Relaxed structures: P63/mmc TaS2(0001) on P4/mmm MnGa(001)

5 cells of TaS2(0001) on 6 of MnGa(001), with [1-100] along [100]; the film is strained by −0.1% and −3.9% in the plane and +1.9% along its normal. The learned potential PET-MAD placed the film on the substrate, for up to three pairs of terminations. DFT then relaxed up to 6 Å on each side of the interface, with the rest of the substrate held and the rest of the film rigid, and the same atoms of each slab alone.

The interface (24 Ga, 24 Mn, 20 S and 10 Ta atoms), relaxed in r2SCAN+rVV10:
78
Lattice="-5.5319 0 0 -2.7659 -8.2978 0 0 0 38.4" pbc="T T F"
Ga -6.915 -6.915 7.271
Ga -4.149 -6.915 7.271
Ga -4.149 -4.149 7.271
Ga -1.383 -4.149 7.271
Ga -4.149 -1.383 7.271
Ga -1.383 -1.383 7.271
Mn -5.532 -5.532 9.092
Mn -2.766 -5.532 9.092
Mn -5.532 -2.766 9.092
Mn -2.766 -2.766 9.092
Mn -2.766 0 9.092
Mn 0 0 9.092
Ga -6.915 -6.915 10.912
Ga -4.149 -6.915 10.912
Ga -4.149 -4.149 10.912
Ga -1.383 -4.149 10.912
Ga -4.149 -1.383 10.912
Ga -1.383 -1.383 10.912
Mn -5.532 -5.532 12.733
Mn -2.766 -5.532 12.733
Mn -5.532 -2.766 12.733
Mn -2.766 -2.766 12.733
Mn -2.766 0 12.733
Mn 0 0 12.733
Ga -6.915 -6.915 14.554
Ga -4.149 -6.915 14.554
Ga -4.149 -4.149 14.554
Ga -1.383 -4.149 14.554
Ga -4.149 -1.383 14.554
Ga -1.383 -1.383 14.554
Mn -5.531 -2.767 16.343
Mn 0 0.001 16.344
Mn -5.531 -5.533 16.358
Mn -2.765 -5.53 16.359
Mn -2.772 -2.765 16.369
Mn -2.773 0 16.368
Ga -1.345 -1.38 18.147
Ga -6.941 -6.903 18.168
Ga -4.119 -6.92 18.157
Ga -4.172 -4.161 18.168
Ga -6.884 -4.142 18.159
Ga -4.219 -1.384 18.161
Mn -2.781 -2.717 19.793
Mn -2.783 -0.045 19.792
Mn -5.469 -5.647 19.942
Mn -2.702 -5.416 19.943
Mn -2.773 -8.232 20.076
Mn -5.537 -2.833 20.075
S -3.797 -6.362 21.825
S -6.562 -4.709 21.826
S -1.042 -1.387 21.791
S -6.548 -8.034 21.882
S -3.782 -3.039 21.882
Ta -2.9 -8.035 23.46
Ta -5.66 -6.354 23.473
Ta -2.893 -4.716 23.473
Ta -5.666 -3.034 23.461
Ta -2.891 -1.387 23.488
S -6.573 -8.019 25.027
S -3.796 -6.372 25.02
S -6.561 -4.698 25.02
S -3.807 -3.052 25.028
S -1.022 -1.386 25.025
S -4.66 -8.011 27.99
S -7.426 -6.352 27.99
S -4.66 -4.692 27.99
S -1.894 -3.033 27.99
S -4.66 -1.373 27.99
Ta -2.802 -8.013 29.558
Ta -5.568 -6.354 29.558
Ta -2.802 -4.694 29.558
Ta -5.568 -3.035 29.558
Ta -2.802 -1.375 29.558
S -4.661 -8.011 31.139
S -7.426 -6.351 31.139
S -4.661 -4.692 31.139
S -1.895 -3.032 31.139
S -4.661 -1.373 31.139

The strained slab of P63/mmc TaS2(0001) alone (20 S and 10 Ta atoms), relaxed in r2SCAN+rVV10:
30
Lattice="-5.5319 0 0 -2.7659 -8.2978 0 0 0 22.4" pbc="T T F"
S -6.761 -8.018 6.57
S -3.995 -6.359 6.57
S -6.761 -4.699 6.571
S -3.994 -3.04 6.57
S -1.229 -1.381 6.571
Ta -3.083 -8.026 8.149
Ta -5.849 -6.365 8.149
Ta -3.084 -4.706 8.149
Ta -5.848 -3.046 8.149
Ta -3.084 -1.387 8.149
S -6.762 -8.02 9.719
S -3.996 -6.36 9.719
S -6.762 -4.701 9.719
S -3.996 -3.041 9.719
S -1.23 -1.382 9.719
S -4.907 -8.022 12.688
S -2.141 -6.363 12.688
S -4.907 -4.703 12.688
S -2.141 -3.043 12.688
S -4.907 -1.384 12.688
Ta -3.049 -8.024 14.255
Ta -5.815 -6.365 14.255
Ta -3.049 -4.705 14.255
Ta -5.815 -3.046 14.255
Ta -3.049 -1.386 14.255
S -4.908 -8.022 15.836
S -2.142 -6.362 15.836
S -4.908 -4.702 15.836
S -2.142 -3.043 15.836
S -4.908 -1.383 15.836
